Relaxed structures: P-3m1 SrMg2Bi2(0001) on P63/mmc Al5C3N(0001)

4 cells of SrMg2Bi2(0001) on 9 of Al5C3N(0001), with [2-1-10] along [11-20]; the film is strained by +3.9% and +3.9% in the plane and −2.4% along its normal. The learned potential PET-MAD placed the film on the substrate, for up to three pairs of terminations. DFT then relaxed up to 6 Å on each side of the interface, with the rest of the substrate held and the rest of the film rigid, and the same atoms of each slab alone.

The interface (90 Al, 24 Bi, 54 C, 24 Mg, 18 N and 12 Sr atoms), relaxed in r2SCAN+rVV10:
222
Lattice="9.9668 0 0 -4.9834 8.6315 0 0 0 56" pbc="T T F"
N -1.659 2.874 7.028
N 1.663 2.874 7.028
N 4.986 2.874 7.028
N -3.32 5.751 7.028
N 0.002 5.751 7.028
N 3.325 5.751 7.028
N -4.981 8.628 7.028
N -1.659 8.628 7.028
N 1.663 8.628 7.028
Al 1.663 0.956 7.168
Al 4.985 0.956 7.168
Al 8.307 0.956 7.168
Al 0.002 3.833 7.168
Al 3.324 3.833 7.168
Al 6.646 3.833 7.168
Al -1.66 6.71 7.168
Al 1.663 6.71 7.168
Al 4.985 6.71 7.168
Al -1.66 2.873 9.059
Al 1.662 2.873 9.059
Al 4.985 2.873 9.059
Al -3.321 5.75 9.059
Al 0.001 5.75 9.059
Al 3.324 5.75 9.059
Al -4.982 8.628 9.059
Al -1.66 8.628 9.059
Al 1.663 8.628 9.059
C 1.663 0.955 9.379
C 4.985 0.955 9.379
C 8.308 0.955 9.379
C 0.002 3.833 9.379
C 3.324 3.833 9.379
C 6.647 3.833 9.379
C -1.659 6.71 9.379
C 1.663 6.71 9.379
C 4.986 6.71 9.379
Al 1.661 0.959 11.291
Al 4.984 0.959 11.291
Al 8.306 0.959 11.291
Al 0 3.836 11.291
Al 3.322 3.836 11.291
Al 6.645 3.836 11.291
Al -1.661 6.714 11.291
Al 1.661 6.714 11.291
Al 4.984 6.714 11.291
C 0 0 12.281
C 3.322 0 12.281
C 6.644 0 12.281
C -1.661 2.877 12.281
C 1.661 2.877 12.281
C 4.983 2.877 12.281
C -3.322 5.754 12.281
C 0 5.754 12.281
C 3.322 5.754 12.281
Al 0 1.918 13.272
Al 3.322 1.918 13.272
Al 6.645 1.918 13.272
Al -1.661 4.795 13.272
Al 1.661 4.795 13.272
Al 4.983 4.795 13.272
Al -3.322 7.672 13.272
Al 0 7.672 13.272
Al 3.322 7.672 13.272
C 0 1.918 15.188
C 3.322 1.918 15.188
C 6.645 1.918 15.188
C -1.661 4.795 15.188
C 1.661 4.795 15.188
C 4.983 4.795 15.188
C -3.322 7.672 15.188
C 0 7.672 15.188
C 3.322 7.672 15.188
Al 0 0 15.48
Al 3.322 0 15.48
Al 6.644 0 15.48
Al -1.661 2.877 15.48
Al 1.661 2.877 15.48
Al 4.983 2.877 15.48
Al -3.322 5.754 15.48
Al 0 5.754 15.48
Al 3.322 5.754 15.48
N 0 0 17.47
N 3.322 0 17.47
N 6.644 0 17.47
Al 0 1.918 17.47
Al 3.322 1.918 17.47
Al 6.645 1.918 17.47
N -1.661 2.877 17.47
N 1.661 2.877 17.47
N 4.983 2.877 17.47
Al -1.661 4.795 17.47
Al 1.661 4.795 17.47
Al 4.983 4.795 17.47
N -3.322 5.754 17.47
N 0 5.754 17.47
N 3.322 5.754 17.47
Al -3.322 7.672 17.47
Al 0 7.672 17.47
Al 3.322 7.672 17.47
Al 0 0 19.46
Al 3.322 0 19.46
Al 6.644 0 19.46
Al -1.661 2.877 19.46
Al 1.661 2.877 19.46
Al 4.983 2.877 19.46
Al -3.322 5.754 19.46
Al 0 5.754 19.46
Al 3.322 5.754 19.46
C 0 1.918 19.752
C 3.322 1.918 19.752
C 6.645 1.918 19.752
C -1.661 4.795 19.752
C 1.661 4.795 19.752
C 4.983 4.795 19.752
C -3.322 7.672 19.752
C 0 7.672 19.752
C 3.322 7.672 19.752
Al -0.001 1.919 21.706
Al 3.292 1.908 21.668
Al 6.673 1.907 21.668
Al -1.637 4.776 21.668
Al 1.636 4.776 21.668
Al 4.982 4.796 21.652
Al -3.328 7.704 21.668
Al -0.001 7.673 21.65
Al 3.326 7.704 21.668
C 3.301 0.012 22.636
C 6.662 0.012 22.635
C 4.982 2.882 22.622
C -0.001 5.733 22.635
C 3.324 5.753 22.621
C 6.64 5.753 22.621
C -0.002 0.025 22.738
C -1.641 2.866 22.739
C 1.639 2.866 22.739
Al 4.982 0.966 23.556
Al 3.314 3.833 23.634
Al 6.649 3.834 23.634
Al -1.668 6.711 23.556
Al 1.664 6.711 23.555
Al 4.982 6.722 23.633
Al 1.652 0.965 23.8
Al 8.31 0.964 23.8
Al -0.002 3.83 23.801
C 4.98 0.972 25.438
C -1.674 6.709 25.438
C 1.668 6.709 25.437
C 3.352 3.856 25.569
C 6.61 3.856 25.567
C 4.981 6.678 25.565
Al 4.981 2.84 25.701
Al -3.292 5.775 25.702
Al 3.287 5.776 25.7
C 1.696 0.939 25.83
C 8.264 0.938 25.829
C -0.003 3.883 25.831
Al -0.003 5.877 25.808
Al -1.56 8.573 25.805
Al 1.554 8.572 25.805
Al 1.737 2.925 26.134
Al 8.224 2.924 26.133
Al 4.98 8.542 26.131
Mg 4.978 4.791 27.992
Mg 2.18 0.655 28.156
Mg 7.778 0.654 28.156
Mg -0.003 4.443 28.157
Bi -0.004 7.671 28.678
Bi 2.498 3.362 29.125
Bi 7.46 3.361 29.125
Bi 4.978 7.656 29.123
Sr 4.979 1.83 30.951
Sr -2.422 6.275 30.952
Sr 2.414 6.275 30.954
Sr -0.004 1.915 31.116
Bi 2.487 0.478 32.954
Bi 7.471 0.478 32.954
Bi -0.005 4.793 32.954
Bi 4.979 4.793 32.954
Mg 2.488 3.355 33.854
Mg 7.471 3.355 33.854
Mg -0.004 7.67 33.854
Mg 4.98 7.67 33.854
Mg 2.488 0.477 35.881
Mg 7.471 0.477 35.881
Mg -0.004 4.793 35.881
Mg 4.98 4.793 35.881
Bi 2.487 3.355 36.784
Bi 7.47 3.355 36.784
Bi -0.005 7.671 36.784
Bi 4.978 7.671 36.784
Sr -0.004 1.916 38.745
Sr 4.979 1.916 38.745
Sr -2.496 6.232 38.745
Sr 2.487 6.232 38.745
Bi 2.487 0.478 40.703
Bi 7.471 0.478 40.703
Bi -0.005 4.793 40.703
Bi 4.979 4.793 40.703
Mg 2.488 3.355 41.603
Mg 7.471 3.355 41.603
Mg -0.004 7.67 41.603
Mg 4.98 7.67 41.603
Mg 2.488 0.477 43.63
Mg 7.471 0.477 43.63
Mg -0.004 4.793 43.63
Mg 4.98 4.793 43.63
Bi 2.487 3.355 44.533
Bi 7.47 3.355 44.533
Bi -0.005 7.671 44.533
Bi 4.978 7.671 44.533
Sr 0 1.919 46.511
Sr 4.983 1.919 46.511
Sr -2.492 6.235 46.511
Sr 2.492 6.235 46.511
Bi 2.487 0.48 48.578
Bi 7.47 0.48 48.578
Bi -0.005 4.796 48.578
Bi 4.978 4.796 48.578
Mg 2.485 3.358 49.046
Mg 7.468 3.358 49.046
Mg -0.007 7.673 49.046
Mg 4.976 7.673 49.046

The strained slab of P-3m1 SrMg2Bi2(0001) alone (24 Bi, 24 Mg and 12 Sr atoms), relaxed in r2SCAN+rVV10:
60
Lattice="9.9668 0 0 -4.9834 8.6315 0 0 0 33.6" pbc="T T F"
Mg 2.477 0.484 6.463
Mg 7.46 0.485 6.463
Mg -0.015 4.801 6.463
Mg 4.969 4.8 6.463
Bi 2.476 3.362 6.951
Bi 7.46 3.362 6.951
Bi -0.015 7.678 6.952
Bi 4.968 7.678 6.951
Sr -0.013 1.923 9.06
Sr 4.97 1.923 9.059
Sr -2.505 6.238 9.059
Sr 2.479 6.238 9.059
Bi 2.479 0.486 11.006
Bi 7.462 0.486 11.006
Bi -0.013 4.802 11.006
Bi 4.97 4.802 11.006
Mg 2.48 3.363 11.907
Mg 7.463 3.363 11.907
Mg -0.012 7.679 11.907
Mg 4.971 7.679 11.907
Mg 2.479 0.486 13.934
Mg 7.463 0.486 13.934
Mg -0.012 4.802 13.934
Mg 4.971 4.802 13.934
Bi 2.478 3.364 14.837
Bi 7.462 3.364 14.837
Bi -0.013 7.68 14.837
Bi 4.97 7.68 14.837
Sr -0.013 1.924 16.797
Sr 4.971 1.924 16.797
Sr -2.505 6.24 16.797
Sr 2.479 6.24 16.797
Bi 2.479 0.486 18.755
Bi 7.462 0.486 18.755
Bi -0.013 4.802 18.755
Bi 4.97 4.802 18.755
Mg 2.48 3.363 19.656
Mg 7.463 3.363 19.656
Mg -0.012 7.679 19.656
Mg 4.971 7.679 19.656
Mg 2.479 0.486 21.683
Mg 7.463 0.486 21.683
Mg -0.012 4.802 21.683
Mg 4.971 4.802 21.683
Bi 2.478 3.364 22.586
Bi 7.462 3.364 22.586
Bi -0.013 7.68 22.586
Bi 4.97 7.68 22.586
Sr -0.008 1.928 24.564
Sr 4.975 1.928 24.564
Sr -2.5 6.243 24.564
Sr 2.483 6.243 24.564
Bi 2.478 0.489 26.63
Bi 7.462 0.489 26.63
Bi -0.013 4.805 26.63
Bi 4.97 4.805 26.63
Mg 2.476 3.366 27.098
Mg 7.459 3.366 27.098
Mg -0.016 7.682 27.098
Mg 4.968 7.682 27.098

The interface (90 Al, 24 Bi, 54 C, 24 Mg, 18 N and 12 Sr atoms), relaxed in r2SCAN+rVV10:
222
Lattice="9.9668 0 0 -4.9834 8.6315 0 0 0 56" pbc="T T F"
Al 1.661 2.876 6.907
Al 4.983 2.876 6.907
Al 8.305 2.876 6.907
Al -0.001 5.753 6.907
Al 3.322 5.753 6.907
Al 6.644 5.753 6.907
Al -1.662 8.63 6.907
Al 1.661 8.63 6.907
Al 4.983 8.63 6.907
C 0 1.917 7.15
C 3.322 1.917 7.15
C 6.644 1.917 7.15
C -1.662 4.794 7.15
C 1.661 4.794 7.15
C 4.983 4.794 7.15
C -3.323 7.671 7.15
C 0 7.671 7.15
C 3.322 7.671 7.15
Al 0.004 1.916 9.092
Al 3.326 1.916 9.092
Al 6.648 1.916 9.092
Al -1.658 4.793 9.092
Al 1.665 4.793 9.092
Al 4.987 4.793 9.092
Al -3.319 7.67 9.092
Al 0.004 7.67 9.092
Al 3.326 7.67 9.092
C -1.66 2.875 10.099
C 1.662 2.875 10.099
C 4.984 2.875 10.099
C -3.321 5.753 10.099
C 0.001 5.753 10.099
C 3.323 5.753 10.099
C -4.983 8.63 10.099
C -1.66 8.63 10.099
C 1.662 8.63 10.099
Al 1.661 0.958 11.084
Al 4.984 0.958 11.084
Al 8.306 0.958 11.084
Al 0 3.835 11.084
Al 3.323 3.835 11.084
Al 6.645 3.835 11.084
Al -1.661 6.712 11.084
Al 1.662 6.712 11.084
Al 4.984 6.712 11.084
C 1.661 0.959 12.997
C 4.983 0.959 12.997
C 8.306 0.959 12.997
C 0 3.836 12.997
C 3.322 3.836 12.997
C 6.645 3.836 12.997
C -1.661 6.713 12.997
C 1.661 6.713 12.997
C 4.983 6.713 12.997
Al 0 0 13.289
Al 3.322 0 13.289
Al 6.644 0 13.289
Al -1.661 2.877 13.289
Al 1.661 2.877 13.289
Al 4.983 2.877 13.289
Al -3.322 5.754 13.289
Al 0 5.754 13.289
Al 3.322 5.754 13.289
N 0 0 15.28
N 3.322 0 15.28
N 6.644 0 15.28
Al 1.661 0.959 15.28
Al 4.983 0.959 15.28
Al 8.306 0.959 15.28
N -1.661 2.877 15.28
N 1.661 2.877 15.28
N 4.983 2.877 15.28
Al 0 3.836 15.28
Al 3.322 3.836 15.28
Al 6.645 3.836 15.28
N -3.322 5.754 15.28
N 0 5.754 15.28
N 3.322 5.754 15.28
Al -1.661 6.713 15.28
Al 1.661 6.713 15.28
Al 4.983 6.713 15.28
Al 0 0 17.27
Al 3.322 0 17.27
Al 6.644 0 17.27
Al -1.661 2.877 17.27
Al 1.661 2.877 17.27
Al 4.983 2.877 17.27
Al -3.322 5.754 17.27
Al 0 5.754 17.27
Al 3.322 5.754 17.27
C 1.661 0.959 17.562
C 4.983 0.959 17.562
C 8.306 0.959 17.562
C 0 3.836 17.562
C 3.322 3.836 17.562
C 6.645 3.836 17.562
C -1.661 6.713 17.562
C 1.661 6.713 17.562
C 4.983 6.713 17.562
Al 1.661 0.959 19.477
Al 4.983 0.959 19.477
Al 8.306 0.959 19.477
Al 0 3.836 19.477
Al 3.322 3.836 19.477
Al 6.645 3.836 19.477
Al -1.661 6.713 19.477
Al 1.661 6.713 19.477
Al 4.983 6.713 19.477
C 0 0 20.469
C 3.322 0 20.469
C 6.644 0 20.469
C -1.661 2.877 20.469
C 1.661 2.877 20.469
C 4.983 2.877 20.469
C -3.322 5.754 20.469
C 0 5.754 20.469
C 3.322 5.754 20.469
Al 6.645 1.918 21.428
Al -3.322 7.673 21.412
Al 0.01 1.899 21.476
Al 3.313 1.899 21.477
Al -1.673 4.813 21.476
Al 1.661 4.795 21.502
Al 4.995 4.812 21.476
Al -0.021 7.674 21.477
Al 3.343 7.674 21.477
C 6.645 1.917 23.32
C -3.322 7.672 23.264
C 0.011 1.905 23.398
C 3.312 1.905 23.398
C -1.666 4.81 23.398
C 4.989 4.81 23.398
C -0.016 7.668 23.399
C 3.339 7.668 23.399
C 1.662 4.794 23.477
Al -1.657 2.878 23.642
Al 4.98 2.878 23.642
Al 1.661 8.627 23.643
Al 1.661 2.856 23.719
Al -3.322 5.837 23.738
Al -0.017 5.764 23.719
Al 3.34 5.764 23.718
Al -4.912 8.59 23.739
Al -1.732 8.59 23.739
Al 6.645 1.918 25.447
N 6.645 0.038 25.633
Al -0.06 1.901 25.575
Al 3.382 1.901 25.576
N 5.017 2.858 25.632
N 8.273 2.858 25.63
Al -1.706 4.751 25.573
Al 5.029 4.751 25.573
Al 0.015 7.732 25.577
Al 3.308 7.732 25.576
N 3.324 0 25.725
N 9.966 0 25.724
Al 1.661 4.794 25.665
N -3.322 5.752 25.723
N 1.661 2.832 25.867
N -0.039 5.775 25.868
N 3.361 5.775 25.869
Al -3.323 7.671 26.157
Mg 1.656 2.148 28.162
Mg -0.626 6.105 28.161
Mg 3.939 6.106 28.159
Mg 6.636 1.906 28.766
Bi -3.326 7.662 28.941
Bi -0.818 3.355 29.15
Bi 4.127 3.358 29.158
Bi 1.657 7.641 29.156
Sr 4.087 0.435 31.068
Sr 9.187 0.436 31.069
Sr 6.637 4.852 31.066
Sr 1.651 4.785 31.154
Bi 1.653 1.907 33.036
Bi 6.637 1.907 33.036
Bi -0.839 6.223 33.036
Bi 4.145 6.223 33.036
Mg -0.838 3.346 33.937
Mg 4.145 3.346 33.937
Mg -3.33 7.662 33.937
Mg 1.654 7.662 33.937
Mg 1.654 1.907 35.964
Mg 6.637 1.907 35.964
Mg -0.838 6.223 35.964
Mg 4.145 6.223 35.964
Bi -0.839 3.345 36.867
Bi 4.144 3.345 36.867
Bi -3.331 7.661 36.867
Bi 1.653 7.661 36.867
Sr 4.145 0.468 38.827
Sr 9.129 0.468 38.827
Sr 1.654 4.784 38.827
Sr 6.637 4.784 38.827
Bi 1.653 1.907 40.785
Bi 6.637 1.907 40.785
Bi -0.839 6.223 40.785
Bi 4.145 6.223 40.785
Mg -0.838 3.346 41.686
Mg 4.145 3.346 41.686
Mg -3.33 7.662 41.686
Mg 1.654 7.662 41.686
Mg 1.654 1.907 43.713
Mg 6.637 1.907 43.713
Mg -0.838 6.223 43.713
Mg 4.145 6.223 43.713
Bi -0.839 3.345 44.616
Bi 4.144 3.345 44.616
Bi -3.331 7.661 44.616
Bi 1.653 7.661 44.616
Sr 4.145 0.473 46.594
Sr 9.128 0.473 46.594
Sr 1.653 4.789 46.594
Sr 6.636 4.789 46.594
Bi 1.65 1.908 48.66
Bi 6.634 1.908 48.66
Bi -0.841 6.223 48.66
Bi 4.142 6.223 48.66
Mg -0.842 3.345 49.128
Mg 4.141 3.345 49.128
Mg -3.334 7.66 49.128
Mg 1.649 7.66 49.128
